Relaxed structures from a DFT study of these cases:
- F in place of one Mo atom 1.2 Å below the Si-terminated hexagonal MoSi2(10-11) surface
- F in place of one Mo atom 2.4 Å below the Si-terminated hexagonal MoSi2(10-11) surface
- F in place of one Mo atom 4.6 Å below the Si-terminated hexagonal MoSi2(10-11) surface

They can include metastable forms, forms that only their symmetry keeps from distorting, and reference structures, such as a clean host or a free molecule. Many lattices were held, and may come from another functional. Learned potentials proposed many of the starting structures, and made any amorphous part.

A slab (1 F, 17 Mo and 40 Si atoms), relaxed in rev-vdW-DF2 with the first 18 atoms held:
58
Lattice="8.0505 0 0 -2.6412 8.8361 0 0 0 23.8" pbc="T T F"
Si 4.406 2.539 5.5
Si 6.859 3.272 5.518
Si 3.085 6.957 5.5
Si 5.538 7.69 5.518
Si 1.932 0.578 6.096
Si 0.611 4.996 6.096
Mo 4.406 0.114 6.648
Si 6.879 0.835 6.639
Mo 3.085 4.532 6.648
Si 5.559 5.253 6.639
Mo 0.622 2.592 7.217
Mo -0.699 7.01 7.217
Si 3.085 2.107 7.795
Mo 5.548 2.862 7.786
Si 1.764 6.525 7.795
Mo 4.228 7.28 7.786
Si 0.632 0.189 8.338
Si -0.689 4.607 8.338
Si 5.502 0.474 8.897
Si 1.744 4.171 8.861
Si 4.176 4.895 8.893
Si 0.427 8.593 8.867
Si 7.313 2.183 9.509
Si 5.985 6.606 9.503
Si 2.891 6.863 10.04
Mo 1.727 1.718 10.081
Si 4.202 2.437 10.056
Mo 0.402 6.135 10.057
Mo 5.972 4.213 10.611
Mo 4.677 8.634 10.623
Mo 4.181 0.045 11.158
Si 0.39 3.713 11.213
Mo 2.848 4.446 11.156
Si -0.915 8.126 11.223
Si 5.988 1.762 11.736
Si 4.639 6.208 11.755
Si -0.965 5.777 12.308
Si 1.477 6.52 12.342
Si 2.822 2.098 12.431
Si 0.392 1.32 12.453
Si 4.603 3.803 12.95
Si 3.263 8.198 12.985
Mo 7.046 3.333 13.398
Mo -2.302 7.76 13.409
Si 1.447 3.966 13.559
Si 0.119 8.529 13.565
Mo 3.247 5.741 13.961
Mo 4.684 1.359 14.051
Mo 0.139 6.08 14.503
Si 7.217 1.014 14.617
Si 5.701 5.29 14.765
Si 3.226 3.307 15.118
Si 1.971 7.785 15.175
Si 4.356 7.299 15.638
Si 5.718 3.02 15.735
Si -0.107 3.913 15.813
F 0.011 1.173 16.062
Si -1.404 7.241 16.064

A slab (1 F, 17 Mo and 40 Si atoms), relaxed in rev-vdW-DF2 with the first 18 atoms held:
58
Lattice="8.0505 0 0 -2.6412 8.8361 0 0 0 23.8" pbc="T T F"
Si 4.406 2.539 5.5
Si 6.859 3.272 5.518
Si 3.085 6.957 5.5
Si 5.538 7.69 5.518
Si 1.932 0.578 6.096
Si 0.611 4.996 6.096
Mo 4.406 0.114 6.648
Si 6.879 0.835 6.639
Mo 3.085 4.532 6.648
Si 5.559 5.253 6.639
Mo 0.622 2.592 7.217
Mo -0.699 7.01 7.217
Si 3.085 2.107 7.795
Mo 5.548 2.862 7.786
Si 1.764 6.525 7.795
Mo 4.228 7.28 7.786
Si 0.632 0.189 8.338
Si -0.689 4.607 8.338
Si 5.501 0.472 8.893
Si 1.749 4.175 8.866
Si 4.183 4.9 8.891
Si 0.431 8.588 8.865
Si 7.312 2.175 9.499
Si 5.985 6.604 9.506
Si 2.892 6.858 10.046
Mo 1.737 1.721 10.085
Si 4.206 2.44 10.054
Mo 0.403 6.135 10.061
Mo 5.975 4.214 10.608
Mo 4.674 8.63 10.607
Mo 4.189 0.038 11.161
Si 0.379 3.704 11.194
Mo 2.859 4.461 11.178
Si -0.913 8.127 11.214
Si 5.98 1.773 11.724
Si 4.649 6.21 11.78
Si -0.976 5.779 12.316
Si 0.386 1.312 12.423
Si 2.833 2.118 12.419
Si 1.486 6.513 12.371
Si 4.617 3.824 12.997
Si 3.258 8.205 12.974
Mo 7.053 3.298 13.387
Si 1.471 4.047 13.438
Mo -2.285 7.789 13.389
Si 0.118 8.517 13.537
Mo 4.598 1.362 14.034
Mo 3.323 5.796 14.072
Si 7.07 0.949 14.545
Mo 0.11 6.037 14.523
Si 5.76 5.166 14.851
Si 3.015 3.23 15.115
Si 1.878 7.799 15.167
Si 0.423 3.711 15.719
Si 4.451 7.537 15.725
Si 6.033 2.885 15.804
Si -1.285 7.468 15.912
F -0.842 8.738 16.85

A slab (1 F, 17 Mo and 40 Si atoms), relaxed in rev-vdW-DF2 with the first 18 atoms held:
58
Lattice="8.0505 0 0 -2.6412 8.8361 0 0 0 23.8" pbc="T T F"
Si 4.406 2.539 5.5
Si 6.859 3.272 5.518
Si 3.085 6.957 5.5
Si 5.538 7.69 5.518
Si 1.932 0.578 6.096
Si 0.611 4.996 6.096
Mo 4.406 0.114 6.648
Si 6.879 0.835 6.639
Mo 3.085 4.532 6.648
Si 5.559 5.253 6.639
Mo 0.622 2.592 7.217
Mo -0.699 7.01 7.217
Si 3.085 2.107 7.795
Mo 5.548 2.862 7.786
Si 1.764 6.525 7.795
Mo 4.228 7.28 7.786
Si 0.632 0.189 8.338
Si -0.689 4.607 8.338
Si 5.503 0.478 8.88
Si 1.747 4.17 8.874
Si 4.176 4.902 8.891
Si 0.429 8.592 8.87
Si 7.31 2.184 9.5
Si 5.982 6.592 9.504
Si 4.206 2.437 10.046
Mo 1.727 1.714 10.071
Mo 0.42 6.143 10.084
Si 2.886 6.853 10.051
Mo 5.974 4.21 10.597
Mo 4.642 8.628 10.629
Mo 4.187 0.042 11.177
Si 0.391 3.706 11.226
Mo 2.848 4.484 11.189
Si -0.934 8.116 11.197
Si 5.959 1.777 11.727
Si 4.656 6.186 11.771
Si 0.335 1.362 12.325
Si -0.941 5.774 12.305
Si 2.78 2.099 12.369
Si 1.604 6.416 12.47
Si 3.315 8.18 12.985
Si 4.471 3.865 13.079
Mo 7.007 3.33 13.375
Mo -2.272 7.732 13.418
Si 0.185 8.443 13.427
Si 1.492 4.153 13.562
Mo 4.652 1.349 14
Mo 1.403 1.731 14.539
Si 5.71 5.321 14.634
Mo 0.04 6.044 14.557
Si 7.087 0.868 14.693
Si 3.356 3.261 15.247
Si 1.34 8.394 15.573
Si 0.067 3.639 15.726
Si 5.775 2.947 15.758
Si -1.025 8.378 15.828
F 1.995 6.848 15.886
Si 5.158 7.075 16.069

A slab (1 F, 17 Mo and 40 Si atoms), relaxed in rev-vdW-DF2 with the first 18 atoms held:
58
Lattice="8.0505 0 0 -2.6412 8.8361 0 0 0 23.8" pbc="T T F"
Si 4.406 2.539 5.5
Si 6.859 3.272 5.518
Si 3.085 6.957 5.5
Si 5.538 7.69 5.518
Si 1.932 0.578 6.096
Si 0.611 4.996 6.096
Mo 4.406 0.114 6.648
Si 6.879 0.835 6.639
Mo 3.085 4.532 6.648
Si 5.559 5.253 6.639
Mo 0.622 2.592 7.217
Mo -0.699 7.01 7.217
Si 3.085 2.107 7.795
Mo 5.548 2.862 7.786
Si 1.764 6.525 7.795
Mo 4.228 7.28 7.786
Si 0.632 0.189 8.338
Si -0.689 4.607 8.338
Si 5.49 0.479 8.895
Si 1.747 4.17 8.88
Si 4.177 4.903 8.892
Si 0.425 8.589 8.869
Si 7.307 2.186 9.504
Si 5.984 6.605 9.514
Mo 1.731 1.721 10.074
Si 4.202 2.436 10.05
Mo 0.413 6.134 10.07
Si 2.88 6.853 10.05
Mo 5.969 4.206 10.594
Mo 4.656 8.635 10.602
Mo 4.168 0.029 11.168
Si 0.391 3.713 11.239
Mo 2.842 4.485 11.202
Si -0.908 8.124 11.232
Si 5.934 1.784 11.747
Si 4.651 6.174 11.75
Si 0.334 1.371 12.321
Si -0.975 5.778 12.31
Si 2.783 2.083 12.394
Si 1.55 6.411 12.471
Si 3.328 8.181 12.889
Si 4.472 3.864 13.121
Mo -2.294 7.75 13.349
Mo 6.999 3.359 13.375
Si 1.512 4.144 13.626
Si 0.154 8.447 13.651
Mo 4.661 1.319 13.986
Mo 1.381 1.693 14.561
Mo 0.069 6.037 14.577
Si 7.086 0.909 14.67
Si 5.749 5.388 14.783
Si 2.207 7.745 15.099
Si 3.333 3.143 15.269
Si 0.038 3.64 15.744
Si 4.501 7.157 15.668
Si 5.743 2.954 15.757
Si -1.414 8.199 15.773
F 1.357 7.042 16.408

A slab (1 F, 17 Mo and 40 Si atoms), relaxed in rev-vdW-DF2 with the first 18 atoms held:
58
Lattice="8.0505 0 0 -2.6412 8.8361 0 0 0 23.8" pbc="T T F"
Si 4.406 2.539 5.5
Si 6.859 3.272 5.518
Si 3.085 6.957 5.5
Si 5.538 7.69 5.518
Si 1.932 0.578 6.096
Si 0.611 4.996 6.096
Mo 4.406 0.114 6.648
Si 6.879 0.835 6.639
Mo 3.085 4.532 6.648
Si 5.559 5.253 6.639
Mo 0.622 2.592 7.217
Mo -0.699 7.01 7.217
Si 3.085 2.107 7.795
Mo 5.548 2.862 7.786
Si 1.764 6.525 7.795
Mo 4.228 7.28 7.786
Si 0.632 0.189 8.338
Si -0.689 4.607 8.338
Si 5.495 0.481 8.896
Si 1.749 4.17 8.881
Si 4.178 4.907 8.893
Si 0.425 8.59 8.875
Si 7.304 2.182 9.507
Si 5.979 6.604 9.518
Mo 1.729 1.72 10.063
Si 4.206 2.442 10.058
Mo 0.412 6.137 10.063
Si 2.884 6.853 10.058
Mo 5.976 4.206 10.575
Mo 4.653 8.632 10.611
Mo 4.173 0.045 11.188
Si 0.389 3.714 11.223
Mo 2.848 4.483 11.208
Si -0.91 8.116 11.233
Si 5.923 1.788 11.768
Si 4.644 6.164 11.761
Si 0.325 1.375 12.298
Si -0.981 5.763 12.311
Si 2.788 2.074 12.378
Si 1.539 6.43 12.444
Si 3.259 8.156 13.017
Si 4.442 3.88 13.211
Mo 7.015 3.35 13.361
Mo 5.736 7.726 13.358
Si 1.523 4.153 13.58
Si 0.145 8.474 13.595
Mo 4.64 1.354 14.08
Mo 1.364 1.66 14.52
Mo 0.076 6.065 14.53
Si 7.085 0.869 14.622
Si 5.741 5.398 14.762
Si 2.048 7.594 15.119
Si 3.19 3.145 15.282
Si 5.965 2.899 15.731
Si 0.17 3.703 15.712
Si 4.494 7.201 15.709
Si -1.284 8.12 15.77
F 3.251 4 16.676

A slab (1 F, 17 Mo and 40 Si atoms), relaxed in rev-vdW-DF2 with the first 18 atoms held:
58
Lattice="8.0505 0 0 -2.6412 8.8361 0 0 0 23.8" pbc="T T F"
Si 4.406 2.539 5.5
Si 6.859 3.272 5.518
Si 3.085 6.957 5.5
Si 5.538 7.69 5.518
Si 1.932 0.578 6.096
Si 0.611 4.996 6.096
Mo 4.406 0.114 6.648
Si 6.879 0.835 6.639
Mo 3.085 4.532 6.648
Si 5.559 5.253 6.639
Mo 0.622 2.592 7.217
Mo -0.699 7.01 7.217
Si 3.085 2.107 7.795
Mo 5.548 2.862 7.786
Si 1.764 6.525 7.795
Mo 4.228 7.28 7.786
Si 0.632 0.189 8.338
Si -0.689 4.607 8.338
Si 1.776 4.186 8.838
Si 5.5 0.46 8.898
Si 4.189 4.9 8.896
Si 0.425 8.586 8.866
Si 7.292 2.171 9.525
Si 5.981 6.616 9.507
Si 4.186 2.422 10.028
Mo 0.406 6.135 10.048
Mo 1.726 1.708 10.083
Si 2.898 6.864 10.06
Mo 5.922 4.22 10.618
Mo 4.666 8.66 10.678
Si 0.408 3.756 11.019
Mo 4.183 0.003 11.174
Mo 2.823 4.457 11.209
Si -0.894 8.067 11.218
Si 5.864 1.769 11.77
Si 4.665 6.177 11.768
Si 0.535 1.196 12.408
Si 2.848 2.118 12.397
Si -0.942 5.736 12.36
Si 1.551 6.462 12.388
F -0.257 2.988 12.576
Si 4.769 3.794 12.942
Si 3.354 8.248 12.985
Mo -2.228 7.692 13.412
Si 0.251 8.437 13.514
Si 1.686 4.089 13.637
Mo 4.706 1.357 13.997
Mo 3.469 5.784 14.063
Mo 0.243 6.031 14.539
Mo 1.601 1.59 14.611
Si 7.217 0.838 14.783
Si 5.88 5.562 14.947
Si 3.385 3.334 15.249
Si 2.036 7.711 15.16
Si 5.925 3.077 15.355
Si 0.249 3.596 15.564
Si 4.574 7.505 15.833
Si -1.064 7.976 15.778

A slab (1 F, 17 Mo and 40 Si atoms), relaxed in rev-vdW-DF2 with the first 18 atoms held:
58
Lattice="8.0505 0 0 -2.6412 8.8361 0 0 0 23.8" pbc="T T F"
Si 4.406 2.539 5.5
Si 6.859 3.272 5.518
Si 3.085 6.957 5.5
Si 5.538 7.69 5.518
Si 1.932 0.578 6.096
Si 0.611 4.996 6.096
Mo 4.406 0.114 6.648
Si 6.879 0.835 6.639
Mo 3.085 4.532 6.648
Si 5.559 5.253 6.639
Mo 0.622 2.592 7.217
Mo -0.699 7.01 7.217
Si 3.085 2.107 7.795
Mo 5.548 2.862 7.786
Si 1.764 6.525 7.795
Mo 4.228 7.28 7.786
Si 0.632 0.189 8.338
Si -0.689 4.607 8.338
Si 5.502 0.471 8.897
Si 1.738 4.174 8.87
Si 4.18 4.889 8.892
Si 0.426 8.591 8.867
Si 7.299 2.173 9.497
Si 5.981 6.613 9.519
Si 4.223 2.418 10.045
Si 2.902 6.861 10.046
Mo 1.724 1.717 10.073
Mo 0.4 6.139 10.062
Mo 4.666 8.631 10.637
Mo 5.96 4.211 10.659
Mo 4.206 0.026 11.166
Si 0.354 3.691 11.21
Mo 2.825 4.469 11.167
Si -0.913 8.127 11.214
Si 4.675 6.158 11.788
Si 5.968 1.84 11.864
Si 2.815 2.082 12.345
Si 0.345 1.41 12.371
Si -0.924 5.751 12.363
Si 1.538 6.495 12.377
Si 4.639 3.77 12.881
Si 3.32 8.223 12.966
Mo -2.261 7.752 13.4
Si 1.509 4.073 13.485
Si 0.201 8.44 13.475
Mo 4.579 1.287 13.98
Mo 3.429 5.763 14.052
F 6.503 3.604 14.277
Mo 1.518 1.643 14.534
Mo 0.218 6.079 14.571
Si 7.145 0.852 14.723
Si 3.415 3.333 15.106
Si 5.821 5.859 15.126
Si 1.973 7.758 15.138
Si 5.903 2.77 15.745
Si 0.529 3.68 15.659
Si -1.033 8.094 15.759
Si 4.463 7.625 15.883

A slab (1 F, 17 Mo and 40 Si atoms), relaxed in rev-vdW-DF2 with the first 18 atoms held:
58
Lattice="8.0505 0 0 -2.6412 8.8361 0 0 0 23.8" pbc="T T F"
Si 4.406 2.539 5.5
Si 6.859 3.272 5.518
Si 3.085 6.957 5.5
Si 5.538 7.69 5.518
Si 1.932 0.578 6.096
Si 0.611 4.996 6.096
Mo 4.406 0.114 6.648
Si 6.879 0.835 6.639
Mo 3.085 4.532 6.648
Si 5.559 5.253 6.639
Mo 0.622 2.592 7.217
Mo -0.699 7.01 7.217
Si 3.085 2.107 7.795
Mo 5.548 2.862 7.786
Si 1.764 6.525 7.795
Mo 4.228 7.28 7.786
Si 0.632 0.189 8.338
Si -0.689 4.607 8.338
Si 5.5 0.474 8.898
Si 1.742 4.173 8.875
Si 4.182 4.888 8.894
Si 0.427 8.592 8.868
Si 7.304 2.176 9.491
Si 5.984 6.614 9.511
Si 2.894 6.861 10.042
Mo 1.727 1.717 10.077
Si 4.222 2.419 10.051
Mo 0.402 6.138 10.059
Mo 4.661 8.63 10.625
Mo 5.967 4.206 10.663
Mo 4.201 0.032 11.175
Si 0.373 3.692 11.208
Mo 2.841 4.468 11.181
Si -0.911 8.126 11.217
Si 4.664 6.169 11.758
Si 5.973 1.839 11.86
Si 0.352 1.394 12.35
Si -0.956 5.745 12.348
Si 2.812 2.098 12.36
Si 1.514 6.489 12.375
Si 4.675 3.777 12.924
Si 3.298 8.216 12.952
Mo -2.284 7.746 13.373
Si 1.478 4.062 13.54
Si 0.18 8.479 13.498
Mo 4.617 1.341 13.999
Mo 3.416 5.744 14.043
Mo 1.447 1.655 14.534
Mo 0.158 6.054 14.527
Si 7.116 0.805 14.668
Si 5.81 5.68 14.927
Si 3.301 3.322 15.143
Si 1.97 7.731 15.141
Si -0.016 3.647 15.473
Si 5.798 2.7 15.79
Si 4.501 7.531 15.832
Si -1.12 8.019 15.766
F 5.684 2.288 17.371

A slab (1 F, 17 Mo and 40 Si atoms), relaxed in rev-vdW-DF2 with the first 18 atoms held:
58
Lattice="8.0505 0 0 -2.6412 8.8361 0 0 0 23.8" pbc="T T F"
Si 4.406 2.539 5.5
Si 6.859 3.272 5.518
Si 3.085 6.957 5.5
Si 5.538 7.69 5.518
Si 1.932 0.578 6.096
Si 0.611 4.996 6.096
Mo 4.406 0.114 6.648
Si 6.879 0.835 6.639
Mo 3.085 4.532 6.648
Si 5.559 5.253 6.639
Mo 0.622 2.592 7.217
Mo -0.699 7.01 7.217
Si 3.085 2.107 7.795
Mo 5.548 2.862 7.786
Si 1.764 6.525 7.795
Mo 4.228 7.28 7.786
Si 0.632 0.189 8.338
Si -0.689 4.607 8.338
Si 5.488 0.469 8.906
Si 4.162 4.916 8.932
Si 0.431 8.602 8.859
Si 1.754 4.13 8.986
Si 7.284 2.179 9.507
Si 5.993 6.608 9.508
Mo 1.701 1.702 10.005
Si 4.203 2.449 10.006
Mo 0.394 6.141 10.105
Si 2.875 6.805 10.06
Mo 5.953 4.219 10.634
Mo 4.636 8.636 10.631
Si 0.376 3.798 11.127
Mo 4.174 0.06 11.181
Si -0.936 8.129 11.224
Si 5.947 1.857 11.749
Si 4.549 6.137 11.818
F 2.701 3.732 11.929
Si 0.369 1.412 12.303
Si 2.775 2.012 12.358
Si -0.96 5.815 12.358
Si 1.518 6.537 12.415
Si 4.774 3.969 13.024
Si 3.294 8.301 13.003
Mo -0.865 3.404 13.377
Mo -2.32 7.793 13.391
Si 0.182 8.508 13.534
Si 1.425 4.188 13.939
Mo 4.645 1.479 13.991
Mo 3.367 5.893 14.13
Mo 1.475 1.701 14.54
Mo 0.131 6.187 14.619
Si 7.118 0.973 14.757
Si 5.813 5.474 14.863
Si 3.347 3.399 15.09
Si 1.953 7.904 15.174
Si 5.846 3.106 15.662
Si 4.513 7.604 15.788
Si -1.177 8.138 15.769
Si 0.102 3.582 15.92
